Relaxed point defects in YSb3Se6 (P21/m)

Each is one defect in a periodic cell, named by the atoms that it adds and removes. Nearby atoms may have rearranged, and its site needn't be the most stable one. Unless it was free, the lattice is the bulk crystal's, which may come from another functional.

One interstitial Sb atom (Sb19Se36Y6, charge +4, atomic moments summing to 0.6 μB), loosely relaxed in r2SCAN+rVV10:
61
Lattice="-0.1521 0 11.5615 11.7396 0 -0.0523 0 11.8979 0" pbc="T T T"
Se 7.589 3.33 0.503
Se 7.372 11.06 0.512
Sb 1.731 6.815 0.617
Se 7.317 7.127 0.582
Sb 1.829 10.645 0.557
Se 11.043 6.77 1.538
Se 11.119 10.889 1.566
Se 11.178 2.869 1.688
Sb 6.282 1.228 1.75
Sb 2.013 2.56 2.011
Sb 6.287 9.084 2.008
Sb 6.386 5.143 2.101
Se 2.414 8.749 2.355
Se 2.519 5.044 2.666
Se 3.816 0.078 2.806
Sb 0.022 8.918 3.719
Se 8.308 9.112 3.677
Se 8.358 1.099 3.785
Sb -0.015 4.967 3.756
Se 8.416 5.133 3.758
Sb 11.099 0.924 3.9
Se 5.075 7.094 4.241
Se 5.179 3.108 4.251
Se 5.137 10.784 4.486
Se 1.361 2.756 5.009
Se 1.28 10.777 5.174
Se 1.245 6.937 5.267
Y 7.519 7.137 5.595
Y 3.812 1.062 5.743
Y 7.564 3.142 5.671
Y 3.796 5.076 5.753
Y 7.843 10.988 5.823
Y 3.487 8.926 5.899
Se 9.988 8.821 6.345
Se 10.192 4.796 6.391
Se 10.165 0.766 6.526
Se 6.111 9.109 7.194
Se 6.337 1.092 7.251
Se 6.321 5.127 7.271
Sb 11.258 6.886 7.75
Se 3.371 3.048 7.828
Se 3.056 11.081 7.844
Sb 11.474 2.963 7.923
Se 3.029 6.938 7.882
Sb 11.589 10.774 7.87
Se 9.152 2.876 9.208
Sb 5.637 3.124 9.285
Se 9.032 6.913 9.333
Se 9.176 10.802 9.273
Sb 5.196 10.917 9.333
Sb 5.105 7.073 9.388
Se 0.46 4.933 9.845
Se 0.512 0.836 9.976
Se 0.564 8.85 10.315
Sb 2.367 3.049 10.626
Se 4.113 9.046 10.925
Sb 9.817 0.848 11.038
Se 4.403 1.204 10.964
Sb 9.748 4.825 11.043
Se 4.299 4.944 10.969
Sb 9.766 8.844 11.147

Se in place of one Y atom (Sb18Se37Y5, charge -3), loosely relaxed in r2SCAN+rVV10:
60
Lattice="-0.1521 0 11.5615 11.7396 0 -0.0523 0 11.8979 0" pbc="T T T"
Sb 2.022 7.076 0.409
Sb 1.83 2.989 0.53
Se 7.402 7.106 0.543
Sb 1.812 10.866 0.465
Se 7.37 3.108 0.584
Se 7.371 11.044 0.561
Se 11.148 2.939 1.541
Se 11.11 10.864 1.509
Se 11.177 6.871 1.563
Sb 6.138 1.157 1.906
Sb 6.363 9.034 2.023
Sb 6.453 5.087 2.191
Se 2.487 0.947 2.349
Se 2.561 4.902 2.339
Se 2.463 8.923 2.36
Se 8.453 0.883 3.304
Sb 0.201 5 3.509
Se 8.521 5.189 3.646
Sb 0.08 8.842 3.602
Sb 0.203 0.988 3.716
Se 8.364 9.078 3.757
Se 5.007 3.055 4.163
Se 5.177 7.033 4.24
Se 5.108 11.095 4.242
Se 8.044 2.135 5.219
Se 1.424 6.93 5.158
Se 1.399 10.805 5.19
Se 1.343 2.843 5.272
Y 7.625 6.972 5.649
Y 7.566 11.238 5.595
Y 3.905 9.036 5.821
Y 3.826 1.139 5.854
Y 3.993 5.022 5.862
Se 10.177 4.889 6.405
Se 10.171 8.715 6.368
Se 10.201 0.642 6.49
Se 6.41 9.068 7.198
Se 6.36 5.071 7.361
Se 6.214 0.913 7.587
Sb 11.472 6.789 7.696
Sb 11.634 10.669 7.717
Sb 11.315 2.845 7.797
Se 3.184 3.103 7.843
Se 3.191 7.063 7.778
Se 3.116 10.966 7.826
Se 9.039 2.885 9.241
Se 9.177 6.89 9.255
Se 9.233 10.745 9.262
Sb 5.243 11.049 9.334
Sb 5.277 3.106 9.417
Sb 5.253 6.975 9.391
Se 0.51 0.901 10.066
Se 0.498 4.84 10.064
Se 0.553 8.818 10.255
Se 4.176 1.076 10.878
Se 4.199 5.055 10.911
Sb 9.811 0.826 10.991
Sb 9.818 4.858 10.993
Se 4.033 8.787 11.08
Sb 9.799 8.803 11.105

Se in place of one Y atom (Sb18Se37Y5, charge -5), relaxed in r2SCAN+rVV10:
60
Lattice="-0.1521 0 11.5615 11.7396 0 -0.0523 0 11.8979 0" pbc="T T T"
Sb 1.768 3.161 0.383
Se 7.357 7.055 0.533
Sb 1.967 7.16 0.459
Se 7.384 3.061 0.642
Sb 1.773 10.991 0.559
Se 7.313 10.975 0.603
Se 11.156 2.975 1.557
Se 11.152 6.856 1.56
Se 11.099 10.914 1.613
Sb 6.104 1.1 1.946
Sb 6.171 8.948 1.95
Sb 6.448 5.051 2.204
Se 2.445 1.072 2.353
Se 2.581 4.905 2.371
Se 2.461 8.961 2.413
Se 8.452 0.777 3.286
Sb 0.242 5.068 3.509
Se 8.182 8.974 3.629
Sb 0.196 1.182 3.676
Se 8.515 5.168 3.66
Sb 0.058 8.957 3.7
Se 5.062 3.004 4.216
Se 5.132 6.956 4.279
Se 5.097 11.042 4.27
Se 8.119 2.077 5.191
Se 1.407 6.887 5.2
Se 1.468 10.672 5.255
Se 1.474 2.818 5.399
Y 7.605 6.967 5.649
Y 7.635 11.137 5.586
Y 3.84 8.966 5.829
Y 3.874 1.091 5.912
Y 3.875 4.953 5.852
Se 9.905 9.299 6.008
Se 10.283 0.703 6.498
Se 10.167 4.897 6.451
Se 6.359 9.011 7.201
Se 6.318 5.049 7.339
Se 6.289 0.876 7.573
Sb -0.095 10.547 7.59
Sb 11.382 2.838 7.734
Sb 11.402 6.819 7.746
Se 3.159 7.006 7.805
Se 3.268 3.053 7.918
Se 3.161 10.939 7.856
Se 9.165 6.961 9.204
Se 9.098 2.891 9.26
Se 9.222 10.77 9.277
Sb 5.288 11.053 9.345
Sb 5.245 6.967 9.382
Sb 5.378 3.112 9.451
Se 0.496 5.037 9.925
Se 0.533 0.965 10.176
Se 0.536 8.873 10.338
Se 4.197 1.068 10.891
Se 4.223 5.009 10.925
Sb 9.803 0.863 10.971
Se 3.998 8.785 10.999
Sb 9.93 4.827 11.075
Sb 9.755 8.822 11.076

Se in place of one Y atom (Sb18Se37Y5, charge -6, atomic moments summing to 0.5 μB), loosely relaxed in r2SCAN+rVV10:
60
Lattice="-0.1521 0 11.5615 11.7396 0 -0.0523 0 11.8979 0" pbc="T T T"
Sb 1.758 3.194 0.379
Se 7.341 7.049 0.533
Sb 1.941 7.159 0.501
Sb 1.763 11.05 0.524
Se 7.368 3.052 0.636
Se 7.318 10.968 0.613
Se 11.137 2.984 1.485
Se 11.149 6.834 1.583
Se 11.114 10.913 1.64
Sb 6.088 1.093 1.932
Sb 6.178 8.933 1.965
Sb 6.368 5.023 2.191
Se 2.419 1.104 2.35
Se 2.561 4.891 2.382
Se 2.466 8.959 2.427
Se 8.445 0.768 3.267
Sb 0.23 5.046 3.59
Se 8.449 5.142 3.596
Se 8.206 8.967 3.626
Sb 0.185 1.21 3.684
Sb 0.084 8.979 3.691
Se 5.061 3 4.219
Se 5.16 6.932 4.298
Se 5.108 11.047 4.271
Se 8.167 2.071 5.174
Se 1.45 6.791 5.234
Se 1.504 10.609 5.306
Se 1.49 2.773 5.437
Y 7.662 11.137 5.583
Y 7.705 6.939 5.669
Y 3.842 4.947 5.848
Y 3.875 8.953 5.823
Y 3.875 1.084 5.919
Se 9.918 9.278 6.014
Se 10.042 5.234 6.312
Se 10.314 0.642 6.518
Se 6.386 9.006 7.189
Se 6.292 5.049 7.348
Se 6.301 0.879 7.561
Sb 11.635 10.495 7.582
Sb 11.339 2.773 7.725
Sb 11.375 6.896 7.76
Se 3.17 7.017 7.811
Se 3.27 3.042 7.93
Se 3.191 10.931 7.865
Se 9.099 2.864 9.246
Se 9.137 7.021 9.211
Se 9.227 10.749 9.306
Sb 5.317 11.058 9.349
Sb 5.401 3.141 9.424
Sb 5.249 6.999 9.393
Se 0.479 5.065 9.845
Se 0.534 0.972 10.102
Se 0.528 8.883 10.392
Se 4.203 1.061 10.885
Se 4.217 5.021 10.892
Sb 9.842 0.838 10.999
Sb 9.943 4.798 11.047
Se 3.997 8.801 11.003
Sb 9.743 8.8 11.125

Y in place of one Se atom (Sb18Se35Y7, charge -2, atomic moments summing to 0.6 μB), loosely relaxed in r2SCAN+rVV10:
60
Lattice="-0.1521 0 11.5615 11.7396 0 -0.0523 0 11.8979 0" pbc="T T T"
Se 7.384 2.963 0.645
Sb 1.944 6.927 0.616
Se 7.441 6.941 0.615
Se 7.415 10.908 0.654
Sb 1.915 11.004 0.673
Sb 0.533 2.977 0.865
Se 11.227 6.933 1.486
Se 11.17 10.901 1.474
Sb 6.189 5.048 1.98
Sb 6.116 0.861 2.055
Sb 6.336 8.913 2.1
Y 9.636 3.042 2.321
Se 2.706 4.983 2.285
Se 2.643 8.93 2.335
Se 2.587 0.997 2.378
Sb 0.408 4.939 3.483
Se 8.29 0.992 3.65
Sb 0.163 1.101 3.56
Se 8.288 5.009 3.688
Se 8.387 8.906 3.713
Sb 0.31 8.978 3.803
Se 5.259 2.978 4.264
Se 5.334 6.952 4.307
Se 5.35 10.916 4.273
Se 1.495 2.973 5.128
Se 1.464 6.96 5.204
Se 1.631 10.683 5.349
Y 3.844 0.976 5.734
Y 7.714 2.968 5.804
Y 3.882 4.975 5.751
Y 7.837 6.994 5.838
Y 3.874 8.918 5.845
Y 7.858 10.863 5.794
Se 10.123 4.859 6.232
Se 10.191 8.914 6.155
Se 10.135 1.025 6.252
Se 6.354 0.987 7.226
Se 6.353 4.941 7.247
Se 6.378 8.947 7.234
Se 3.185 2.979 7.766
Se 3.24 6.918 7.817
Se 3.304 10.947 7.846
Sb 11.42 10.918 7.848
Sb 11.324 2.979 7.858
Sb 11.384 6.892 7.854
Se 8.975 6.938 8.937
Se 9 10.925 8.986
Se 9.09 2.965 9.295
Sb 5.215 2.962 9.356
Sb 5.293 6.94 9.468
Sb 5.336 10.933 9.504
Se 0.399 8.893 9.849
Se 0.528 0.921 9.868
Se 0.501 5.001 9.852
Sb 9.644 8.927 10.606
Se 4.18 0.99 10.917
Se 4.197 4.957 10.897
Se 4.197 8.921 10.887
Sb 10.034 1.084 11.148
Sb 9.989 4.871 11.124
